Relaxed structures from a DFT study of the fcc Cu(111) / 4 atomic planes of rock-salt TiC(001) / fcc Cu(111) junction

They can include metastable forms and reference structures, such as a clean host or a free molecule. Learned potentials proposed many of the starting structures, and made any amorphous part.

The stack (C12Cu50Ti12), relaxed in r2SCAN under constraints:
74
Lattice="4.362 0 0 -2.181 6.3777 0 0 0 42" pbc="T T F"
Cu 2.986 0 6.5
Cu 0.805 1.276 6.5
Cu 2.986 2.551 6.5
Cu 0.805 3.827 6.5
Cu -1.376 5.102 6.5
Cu 1.517 0 8.561
Cu 3.698 1.276 8.561
Cu 1.517 2.551 8.561
Cu -0.664 3.827 8.561
Cu 1.517 5.102 8.561
Cu 0.037 0.03 10.632
Cu 2.201 1.274 10.648
Cu 0.038 2.522 10.629
Cu 2.252 3.817 10.587
Cu 0.07 5.113 10.589
Cu 0.808 3.792 12.57
Cu -1.377 5.135 12.575
Cu 2.919 0.04 12.72
Cu 2.92 2.502 12.707
Cu 0.743 1.272 12.926
Cu -0.634 3.828 14.492
Cu 1.547 5.092 14.511
Cu 1.516 2.717 14.938
Cu 3.657 1.279 15.038
Cu -0.667 6.208 14.957
C 1.434 3.411 16.923
C -0.747 5.571 16.946
C 3.614 1.3 17.04
Ti 1.428 1.3 17.147
Ti -0.752 3.417 17.073
Ti 1.429 5.565 17.083
C 1.429 1.302 19.206
Ti 3.611 1.303 19.206
C -0.752 3.434 19.164
Ti 1.43 3.433 19.202
Ti -0.751 5.547 19.205
C 1.429 5.548 19.176
Ti 1.429 1.297 21.335
Ti -0.751 3.425 21.331
C 1.431 3.427 21.331
Ti 1.43 5.56 21.333
C 3.611 1.296 21.374
C -0.75 5.559 21.361
Ti 1.431 3.429 23.391
Ti 3.611 1.311 23.465
C -0.755 3.429 23.498
Ti -0.751 5.542 23.453
C 1.425 1.317 23.617
C 1.426 5.535 23.588
Cu -0.794 3.458 25.499
Cu 1.347 2.022 25.602
Cu 1.35 4.909 25.577
Cu 3.498 0.912 26.048
Cu -0.863 6.027 26.022
Cu 2.12 3.467 27.611
Cu -0.057 2.239 27.832
Cu -0.056 4.701 27.815
Cu 2.055 0.947 27.967
Cu 2.061 5.982 27.961
Cu 2.825 2.218 29.909
Cu 0.661 3.467 29.889
Cu -1.536 4.71 29.905
Cu 0.612 6.004 29.947
Cu 0.61 0.923 29.95
Cu 3.526 0.913 31.976
Cu 1.345 2.189 31.976
Cu -0.836 3.464 31.976
Cu 1.345 4.74 31.976
Cu -0.836 6.016 31.976
Cu 2.056 0.913 34.037
Cu -0.125 2.189 34.037
Cu 2.056 3.464 34.037
Cu -0.125 4.74 34.037
Cu 2.056 6.016 34.037

The stack (C12Cu50Ti12), relaxed in r2SCAN under constraints:
74
Lattice="4.362 0 0 -2.181 6.3777 0 0 0 42" pbc="T T F"
Cu 2.986 0 6.5
Cu 0.805 1.276 6.5
Cu 2.986 2.551 6.5
Cu 0.805 3.827 6.5
Cu -1.376 5.102 6.5
Cu 1.517 0 8.561
Cu 3.698 1.276 8.561
Cu 1.517 2.551 8.561
Cu -0.664 3.827 8.561
Cu 1.517 5.102 8.561
Cu 2.245 1.268 10.588
Cu 0.068 2.564 10.584
Cu 2.216 3.859 10.625
Cu 0.016 5.11 10.645
Cu -2.15 6.351 10.632
Cu 0.795 1.244 12.574
Cu 2.982 2.585 12.563
Cu 0.729 3.878 12.695
Cu 0.729 6.341 12.721
Cu -1.449 5.106 12.929
Cu 3.718 1.297 14.509
Cu 1.541 2.563 14.483
Cu -0.676 3.67 14.932
Cu 1.499 0.182 14.957
Cu 1.458 5.108 15.033
C 1.396 0.806 16.942
C -0.785 2.966 16.914
C 1.395 5.079 17.032
Ti 3.57 0.812 17.077
Ti 1.389 2.96 17.065
Ti -0.793 5.078 17.14
Ti 1.391 0.831 19.197
C 3.571 0.83 19.168
Ti -0.789 2.946 19.195
C 1.39 2.944 19.155
C -0.791 5.076 19.198
Ti 1.391 5.074 19.199
Ti 3.572 0.818 21.325
C -0.789 2.95 21.324
Ti 1.391 2.952 21.323
Ti -0.791 5.08 21.327
C 1.392 0.818 21.353
C 1.392 5.082 21.367
Ti 1.393 0.836 23.444
Ti -0.787 2.949 23.382
C 1.387 2.948 23.49
Ti 1.393 5.067 23.458
C 3.567 0.842 23.579
C -0.795 5.06 23.609
Cu 1.323 2.915 25.489
Cu 3.464 1.464 25.564
Cu -0.905 4.352 25.591
Cu 1.243 0.347 26.011
Cu 1.239 5.46 26.04
Cu -0.133 2.917 27.593
Cu 2.051 1.681 27.799
Cu 2.051 4.144 27.827
Cu 4.166 0.401 27.947
Cu -0.202 5.437 27.959
Cu 2.716 0.377 29.933
Cu 0.567 1.671 29.889
Cu 2.763 2.912 29.876
Cu 0.563 4.163 29.896
Cu -1.65 5.459 29.938
Cu 1.263 0.368 31.96
Cu 3.444 1.644 31.96
Cu 1.263 2.92 31.96
Cu -0.918 4.195 31.96
Cu 1.263 5.471 31.96
Cu 4.155 0.368 34.021
Cu 1.974 1.644 34.021
Cu -0.207 2.92 34.021
Cu 1.974 4.195 34.021
Cu -0.207 5.471 34.021

The stack (C12Cu50Ti12), relaxed in r2SCAN under constraints:
74
Lattice="4.362 0 0 -2.181 6.3777 0 0 0 42" pbc="T T F"
Cu 2.986 0 6.5
Cu 0.805 1.276 6.5
Cu 2.986 2.551 6.5
Cu 0.805 3.827 6.5
Cu -1.376 5.102 6.5
Cu 1.517 0 8.561
Cu 3.698 1.276 8.561
Cu 1.517 2.551 8.561
Cu -0.664 3.827 8.561
Cu 1.517 5.102 8.561
Cu 2.233 1.276 10.588
Cu 0.043 2.553 10.614
Cu 2.221 3.826 10.645
Cu 0.039 5.099 10.637
Cu -2.134 6.371 10.603
Cu 0.791 1.266 12.62
Cu 2.953 0.006 12.656
Cu 2.938 2.531 12.686
Cu 0.714 3.813 12.728
Cu -1.458 5.11 12.728
Cu 1.554 0.037 14.724
Cu 3.808 1.25 14.692
Cu 1.469 2.519 14.737
Cu -0.909 3.835 14.79
Cu 1.31 5.08 14.778
C 0.455 1.415 16.686
C 0.456 5.658 16.724
C 2.642 3.539 16.759
Ti 2.623 1.413 16.947
Ti 0.462 3.538 16.968
Ti -1.726 5.659 16.956
C 2.636 1.41 19.009
C 0.456 3.537 19.027
C -1.726 5.665 19.021
Ti 0.453 1.41 19.053
Ti 2.638 3.536 19.053
Ti 0.456 5.666 19.055
C 0.455 1.412 21.166
Ti 2.635 1.412 21.173
Ti 0.455 3.542 21.174
C 2.636 3.543 21.2
Ti -1.726 5.657 21.175
C 0.455 5.657 21.197
Ti 0.454 1.411 23.225
C 2.64 1.411 23.336
Ti 2.636 3.528 23.296
Ti 0.455 5.674 23.289
C 0.459 3.521 23.446
C -1.722 5.681 23.43
Cu 2.681 1.393 25.334
Cu 0.54 2.832 25.431
Cu -1.643 6.32 25.415
Cu 2.752 3.942 25.881
Cu 0.57 5.206 25.864
Cu -0.232 1.384 27.446
Cu 1.944 0.152 27.655
Cu 1.945 2.613 27.665
Cu -0.167 3.903 27.802
Cu 2.009 5.247 27.799
Cu 3.425 0.141 29.742
Cu 1.226 1.385 29.725
Cu 3.425 2.633 29.744
Cu 1.278 3.928 29.786
Cu -0.904 5.224 29.784
Cu 0.543 0.111 31.813
Cu 2.724 1.387 31.813
Cu 0.543 2.662 31.813
Cu 2.724 3.938 31.813
Cu 0.543 5.213 31.813
Cu 2.013 0.111 33.873
Cu -0.168 1.387 33.873
Cu 2.013 2.662 33.873
Cu -0.168 3.938 33.873
Cu 2.013 5.213 33.873

The stack (C12Cu48Ti12), relaxed in r2SCAN under constraints:
72
Lattice="4.362 0 0 -2.181 6.3777 0 0 0 42" pbc="T T F"
Cu 2.986 0 6.5
Cu 0.805 1.276 6.5
Cu 2.986 2.551 6.5
Cu 0.805 3.827 6.5
Cu -1.376 5.102 6.5
Cu 1.517 0 8.561
Cu 3.698 1.276 8.561
Cu 1.517 2.551 8.561
Cu -0.664 3.827 8.561
Cu 1.517 5.102 8.561
Cu 2.208 1.276 10.601
Cu 0.047 2.56 10.617
Cu 2.236 3.835 10.605
Cu 0.052 5.095 10.605
Cu -2.133 6.366 10.623
Cu 2.899 0.022 12.641
Cu 2.9 2.528 12.642
Cu 0.675 1.275 12.695
Cu 0.808 3.844 12.695
Cu -1.369 5.079 12.715
Cu 2.104 1.274 14.63
Cu -0.574 3.52 14.644
Cu 1.558 5.355 14.639
C 1.758 1.254 16.54
Ti -0.403 1.253 16.645
C -0.416 3.377 16.565
Ti 1.756 3.374 16.649
Ti -0.426 5.51 16.646
C 1.766 5.507 16.555
C -0.416 1.253 18.723
Ti -0.42 3.38 18.748
C 1.762 3.377 18.726
C -0.42 5.507 18.717
Ti 1.761 5.505 18.744
Ti 1.768 1.253 18.75
Ti -0.418 1.259 20.875
C 1.763 1.259 20.91
C -0.418 3.373 20.913
Ti 1.762 3.375 20.874
Ti -0.418 5.504 20.875
C 1.764 5.506 20.883
Ti 1.765 5.505 22.936
Ti 1.765 1.243 23.002
Ti -0.416 3.389 23.004
C -0.423 5.505 23.046
C -0.423 1.235 23.143
C 1.757 3.395 23.149
Cu -0.491 5.51 25.045
Cu 3.822 0.584 25.124
Cu 1.643 4.065 25.134
Cu 1.601 1.69 25.576
Cu -0.578 2.959 25.582
Cu 2.411 5.524 27.143
Cu 2.415 0.377 27.369
Cu 0.233 4.293 27.363
Cu 0.165 1.662 27.508
Cu 2.342 3.003 27.504
Cu 0.93 0.388 29.448
Cu -1.25 4.275 29.442
Cu 0.948 5.519 29.429
Cu 3.078 1.684 29.489
Cu 0.898 2.98 29.489
Cu 3.811 0.415 31.513
Cu 1.63 1.691 31.513
Cu -0.551 2.966 31.513
Cu 1.63 4.242 31.513
Cu -0.551 5.518 31.513
Cu 2.342 0.415 33.574
Cu 0.16 1.691 33.574
Cu 2.341 2.966 33.574
Cu 0.16 4.242 33.574
Cu 2.342 5.518 33.574

The stack (C12Cu48Ti12), relaxed in r2SCAN under constraints:
72
Lattice="4.362 0 0 -2.181 6.3777 0 0 0 42" pbc="T T F"
Cu 2.986 0 6.5
Cu 0.805 1.276 6.5
Cu 2.986 2.551 6.5
Cu 0.805 3.827 6.5
Cu -1.376 5.102 6.5
Cu 1.517 0 8.561
Cu 3.698 1.276 8.561
Cu 1.517 2.551 8.561
Cu -0.664 3.827 8.561
Cu 1.517 5.102 8.561
Cu 0.066 0.005 10.588
Cu 2.215 1.299 10.633
Cu 0.017 2.542 10.646
Cu 2.215 3.792 10.625
Cu 0.068 5.087 10.584
Cu 2.979 0.02 12.572
Cu -1.378 5.057 12.565
Cu 0.731 1.302 12.72
Cu 0.732 3.765 12.7
Cu 2.916 2.536 12.927
Cu 1.543 5.083 14.488
Cu -0.64 6.347 14.507
Cu -0.676 3.972 14.934
Cu 3.682 1.085 14.952
Cu 1.457 2.535 15.031
C 3.568 0.448 16.935
C -0.793 4.667 16.919
C 1.388 2.556 17.029
Ti 1.381 0.441 17.075
Ti -0.801 2.556 17.138
Ti 1.381 4.672 17.068
C 1.382 0.423 19.163
Ti 3.563 0.424 19.198
C -0.8 2.557 19.193
Ti 1.383 2.557 19.199
Ti -0.798 4.687 19.2
C 1.382 4.687 19.16
Ti 1.38 0.433 21.326
C 3.563 0.432 21.348
Ti -0.795 2.557 21.328
C -0.799 4.683 21.346
Ti 1.38 4.683 21.326
C 1.385 2.558 21.36
Ti 3.555 0.436 23.424
Ti 1.398 2.556 23.431
Ti -0.805 4.679 23.424
C 1.385 0.432 23.513
C -0.804 2.557 23.539
C 1.384 4.681 23.508
Cu 1.177 0.274 25.43
Cu -0.458 2.566 25.446
Cu 1.23 4.827 25.428
Cu 2.612 0.008 27.358
Cu 0.344 1.323 27.431
Cu 2.481 2.581 27.382
Cu 0.341 3.832 27.427
Cu -1.753 5.148 27.379
Cu 4.033 0.018 29.469
Cu 1.848 1.288 29.453
Cu -0.353 2.576 29.472
Cu 1.847 3.861 29.458
Cu -0.327 5.134 29.468
Cu 1.134 0.02 31.514
Cu 3.315 1.296 31.514
Cu 1.134 2.571 31.514
Cu -1.047 3.847 31.514
Cu 1.134 5.122 31.514
Cu 2.604 0.02 33.575
Cu 0.423 1.296 33.575
Cu 2.604 2.571 33.575
Cu 0.423 3.847 33.575
Cu 2.604 5.122 33.575

The stack (C12Cu48Ti12), relaxed in r2SCAN under constraints:
72
Lattice="4.362 0 0 -2.181 6.3777 0 0 0 42" pbc="T T F"
Cu 2.986 0 6.5
Cu 0.805 1.276 6.5
Cu 2.986 2.551 6.5
Cu 0.805 3.827 6.5
Cu -1.376 5.102 6.5
Cu 1.517 0 8.561
Cu 3.698 1.276 8.561
Cu 1.517 2.551 8.561
Cu -0.664 3.827 8.561
Cu 1.517 5.102 8.561
Cu 0.034 0.002 10.623
Cu 2.215 1.274 10.646
Cu 0.033 2.546 10.624
Cu 2.225 3.82 10.59
Cu 0.045 5.106 10.59
Cu 0.772 3.83 12.624
Cu -1.408 5.088 12.622
Cu 0.697 1.27 12.725
Cu 2.906 2.56 12.712
Cu 0.726 6.358 12.71
Cu -0.592 3.87 14.692
Cu 1.592 5.049 14.69
Cu 3.418 1.271 14.795
Cu 1.354 2.55 14.753
Cu -0.82 6.367 14.752
C 0.456 3.377 16.682
C -1.725 5.519 16.679
C 2.647 1.259 16.767
Ti 2.629 3.38 16.936
Ti 0.447 5.514 16.936
Ti 0.465 1.259 16.965
C 0.459 1.259 19.013
Ti 2.64 1.259 19.042
Ti 0.458 3.388 19.049
C 2.637 3.389 19.003
Ti -1.725 5.508 19.049
C 0.457 5.507 19
Ti 0.456 1.258 21.167
C 2.639 1.26 21.184
C 0.46 3.385 21.182
Ti 2.644 3.384 21.163
C -1.723 5.509 21.179
Ti 0.456 5.511 21.166
Ti 2.632 1.263 23.259
Ti 0.476 3.384 23.261
Ti -1.729 5.504 23.258
C 0.462 5.507 23.347
C 0.462 1.26 23.35
C 2.635 3.384 23.369
Cu 0.265 1.106 25.266
Cu 2.982 3.389 25.278
Cu 0.279 5.662 25.264
Cu 1.677 0.829 27.202
Cu 1.542 3.401 27.208
Cu 1.675 5.97 27.208
Cu -0.593 2.144 27.265
Cu -0.597 4.653 27.264
Cu 3.094 0.847 29.304
Cu 0.908 2.119 29.288
Cu 3.068 3.405 29.305
Cu 0.907 4.691 29.288
Cu -1.267 5.964 29.302
Cu 0.19 0.858 31.347
Cu 2.371 2.134 31.347
Cu 0.19 3.409 31.347
Cu 2.371 4.685 31.347
Cu 0.19 5.96 31.347
Cu 1.66 0.858 33.408
Cu -0.521 2.134 33.408
Cu 1.66 3.409 33.408
Cu -0.521 4.685 33.408
Cu 1.66 5.96 33.408

The stack (C12Cu46Ti12), relaxed in r2SCAN under constraints:
70
Lattice="4.362 0 0 -2.181 6.3777 0 0 0 42" pbc="T T F"
Cu 1.9 1.233 6.5
Cu -0.281 2.509 6.5
Cu 1.9 3.784 6.5
Cu -0.281 5.06 6.5
Cu 1.9 6.335 6.5
Cu 0.431 1.233 8.561
Cu 2.612 2.509 8.561
Cu 0.431 3.784 8.561
Cu 2.612 5.06 8.561
Cu 0.431 6.335 8.561
Cu 3.332 1.245 10.622
Cu 1.156 2.517 10.607
Cu -1.025 3.779 10.607
Cu 1.149 5.051 10.622
Cu -1.051 6.337 10.606
Cu 1.834 1.216 12.649
Cu -0.351 5.084 12.65
Cu -0.259 2.53 12.709
Cu 1.919 3.766 12.704
Cu 1.79 6.336 12.703
Cu -1.134 6.351 14.637
Cu 2.7 2.25 14.65
Cu 0.529 4.073 14.651
C -1.473 6.354 16.548
C 2.897 2.101 16.569
C 0.716 4.23 16.569
Ti 0.706 2.098 16.659
Ti 2.887 4.233 16.659
Ti 0.729 6.354 16.654
C 0.714 2.102 18.732
C 2.895 4.23 18.732
C 0.717 6.355 18.731
Ti 2.894 2.103 18.76
Ti 0.713 4.229 18.76
Ti -1.462 6.355 18.763
Ti 0.719 2.104 20.889
C 2.899 2.103 20.917
C 0.718 4.231 20.917
Ti 2.9 4.229 20.889
C -1.466 6.356 20.918
Ti 0.713 6.356 20.886
Ti 2.907 2.1 22.99
Ti 0.726 4.235 22.99
Ti -1.478 6.356 22.994
C 0.716 2.102 23.079
C 2.897 4.232 23.08
C 0.724 6.357 23.101
Cu 0.9 2.261 24.998
Cu -1.268 4.083 24.998
Cu 0.383 6.361 25.011
Cu 4.001 0.002 26.947
Cu -0.49 2.571 26.944
Cu 1.688 3.807 26.938
Cu 1.78 1.253 26.998
Cu -0.407 5.122 26.999
Cu 2.478 0.002 29.042
Cu 0.278 1.288 29.026
Cu 2.453 2.56 29.04
Cu 0.272 3.822 29.041
Cu 2.458 5.094 29.026
Cu 0.996 0.005 31.087
Cu 3.177 1.281 31.087
Cu 0.996 2.556 31.087
Cu -1.185 3.832 31.087
Cu 0.996 5.107 31.087
Cu 3.889 0.005 33.148
Cu 1.708 1.281 33.148
Cu -0.473 2.556 33.148
Cu 1.708 3.832 33.148
Cu -0.473 5.107 33.148

One of the parted halves (C12Cu23Ti12), relaxed in r2SCAN with the first 10 atoms held:
47
Lattice="4.362 0 0 -2.181 6.3777 0 0 0 42" pbc="T T F"
Cu 1.9 1.233 6.5
Cu -0.281 2.509 6.5
Cu 1.9 3.784 6.5
Cu -0.281 5.06 6.5
Cu 1.9 6.335 6.5
Cu 0.431 1.233 8.561
Cu 2.612 2.509 8.561
Cu 0.431 3.784 8.561
Cu 2.612 5.06 8.561
Cu 0.431 6.335 8.561
Cu 3.325 1.245 10.62
Cu 1.15 2.516 10.607
Cu -1.032 3.777 10.608
Cu 1.143 5.049 10.62
Cu -1.056 6.336 10.603
Cu 1.821 1.211 12.647
Cu -0.362 5.082 12.647
Cu -0.274 2.526 12.709
Cu 1.906 3.766 12.707
Cu 1.778 6.334 12.691
Cu 2.675 2.244 14.648
Cu 0.497 4.057 14.648
Cu -1.167 6.342 14.632
C -1.511 6.341 16.543
C 2.858 2.088 16.567
C 0.677 4.217 16.567
Ti 0.668 2.085 16.654
Ti 2.849 4.221 16.654
Ti 0.69 6.341 16.65
C 0.675 2.088 18.732
C 2.856 4.217 18.732
C 0.678 6.342 18.729
Ti 2.855 2.09 18.758
Ti 0.674 4.216 18.758
Ti -1.501 6.342 18.761
Ti 0.676 2.091 20.891
C 2.857 2.09 20.911
C 0.676 4.216 20.911
Ti 2.857 4.216 20.891
C -1.505 6.342 20.908
Ti 0.677 6.342 20.891
Ti 2.857 2.09 22.996
Ti 0.676 4.216 22.996
Ti -1.505 6.342 22.996
C 0.676 2.09 23.107
C 2.857 4.217 23.108
C 0.676 6.342 23.107

One of the parted halves (Cu25), relaxed in r2SCAN with the first 10 atoms held:
25
Lattice="4.362 0 0 -2.181 6.3777 0 0 0 42" pbc="T T F"
Cu 0.996 0.005 31.087
Cu 3.177 1.281 31.087
Cu 0.996 2.556 31.087
Cu -1.185 3.832 31.087
Cu 0.996 5.107 31.087
Cu 3.889 0.005 33.148
Cu 1.708 1.281 33.148
Cu -0.473 2.556 33.148
Cu 1.708 3.832 33.148
Cu -0.473 5.107 33.148
Cu 1.041 0.012 24.946
Cu 3.223 1.288 24.946
Cu 1.04 2.564 24.946
Cu -1.138 3.839 24.946
Cu 1.042 5.114 24.947
Cu 3.937 0.011 26.981
Cu 1.755 1.286 26.981
Cu -0.425 2.562 26.981
Cu 1.756 3.837 26.981
Cu -0.425 5.113 26.982
Cu 2.467 0.008 29.035
Cu 0.285 1.283 29.035
Cu 2.466 2.559 29.034
Cu 0.287 3.834 29.035
Cu 2.468 5.11 29.034
